Relaxed point defects in BiNa2LiO4 (P2/c)

Each is one defect in a periodic cell, named by the atoms that it adds and removes. Nearby atoms may have rearranged, and its site needn't be the most stable one. Unless it was free, the lattice is the bulk crystal's, which may come from another functional.

One O vacancy (Bi12Li12Na24O47), relaxed in r2SCAN+rVV10:
95
Lattice="9.2547 0 4.7996 7.7342 -6.5462 -5.4353 15.4683 0 -10.8706" pbc="T T T"
Bi 22.759 -5.519 -14.983
O 20.892 -5.908 -13.701
Li 18.915 -5.655 -12.365
Na 21.495 -4.068 -12.337
Na 18.807 -2.543 -12.284
Li 24.328 -6.013 -12.124
O 28.028 -5.88 -11.267
O 25.3 -4.37 -11.258
O 22.399 -5.88 -11.049
O 19.688 -4.317 -10.985
O 16.913 -2.234 -10.952
O 16.71 -5.906 -10.808
Bi 26.285 -5.675 -9.992
Bi 20.622 -5.688 -9.787
Na 23.439 -4.01 -9.849
Na 20.62 -2.507 -9.767
Na 17.785 -4.014 -9.666
Li 17.816 -0.924 -9.69
Bi 14.948 -5.664 -9.574
Na 14.999 -2.448 -9.536
O 27.187 -4.293 -8.797
O 24.537 -5.877 -8.737
O 24.338 -2.208 -8.573
O 18.861 -5.914 -8.529
O 21.517 -4.325 -8.549
O 18.687 -2.236 -8.389
O 21.366 -0.652 -8.431
O 13.2 -5.924 -8.33
O 15.865 -4.335 -8.326
O 13.01 -2.26 -8.195
O 15.718 -0.689 -8.05
Na 25.258 -4.037 -7.366
Li 22.388 -5.608 -7.233
Na 19.59 -4.047 -7.167
Na 22.438 -2.517 -7.244
Bi 19.595 -0.869 -7.178
Li 16.745 -5.61 -7.04
Na 13.908 -4.059 -6.963
Na 16.747 -2.556 -7.034
Bi 13.923 -0.896 -6.976
Na 11.089 -2.529 -6.874
Li 10.932 -5.611 -6.749
O 23.309 -4.279 -5.979
O 20.517 -2.214 -5.95
O 23.583 -0.537 -6.038
O 17.856 -0.689 -5.872
O 20.311 -5.9 -5.827
O 17.647 -4.307 -5.788
O 14.779 -2.249 -5.687
O 12.165 -0.648 -5.697
O 14.664 -5.929 -5.615
O 11.999 -4.325 -5.593
O 9.139 -5.877 -5.531
O 9.124 -2.25 -5.501
Na 21.379 -4.004 -4.65
Li 21.456 -0.899 -4.676
Bi 18.551 -5.67 -4.563
Na 18.565 -2.492 -4.554
Na 15.715 -4.007 -4.457
Bi 12.901 -5.687 -4.361
Na 12.864 -2.505 -4.359
Li 15.608 -0.973 -4.366
Na 10.141 -4.001 -4.343
Na 7.057 -2.387 -4.268
Li 10.006 -0.922 -4.218
O 16.791 -5.902 -3.33
O 19.446 -4.3 -3.342
O 16.605 -2.216 -3.175
O 19.278 -0.635 -3.182
O 11.136 -5.907 -3.123
O 13.78 -4.313 -3.14
O 10.9 -2.253 -2.953
O 13.608 -0.67 -3.008
O 7.927 -0.7 -2.814
O 5.282 -2.273 -2.748
Na 17.471 -4.039 -1.985
Bi 17.514 -0.858 -1.95
Na 14.646 -2.529 -1.877
Li 14.691 -5.545 -1.814
Na 11.819 -4.066 -1.75
Bi 11.844 -0.873 -1.745
Na 9.061 -2.417 -1.52
Bi 6.183 -0.885 -1.535
O 15.734 -0.591 -0.744
O 15.516 -4.23 -0.622
O 12.72 -2.242 -0.516
O 10.087 -0.633 -0.497
O 7.094 -2.283 -0.339
O 4.445 -0.677 -0.265
Na 13.635 -4.024 0.726
Na 10.788 -2.498 0.879
Li 13.514 -0.916 0.852
Li 7.953 -0.898 1.043
O 11.56 -0.669 2.174
Bi 9.813 -0.84 3.506
